Relaxed crystal structures

InO (Pbca), relaxed in HSE06:
{"group": "Pbca", "cell": {"a": 5.536, "b": 9.56, "c": 6.004}, "sites": [["In", "8c", 0.0315, 0.1378, 0.0623], ["O", "8c", 0.1196, 0.7058, 0.1362]]}
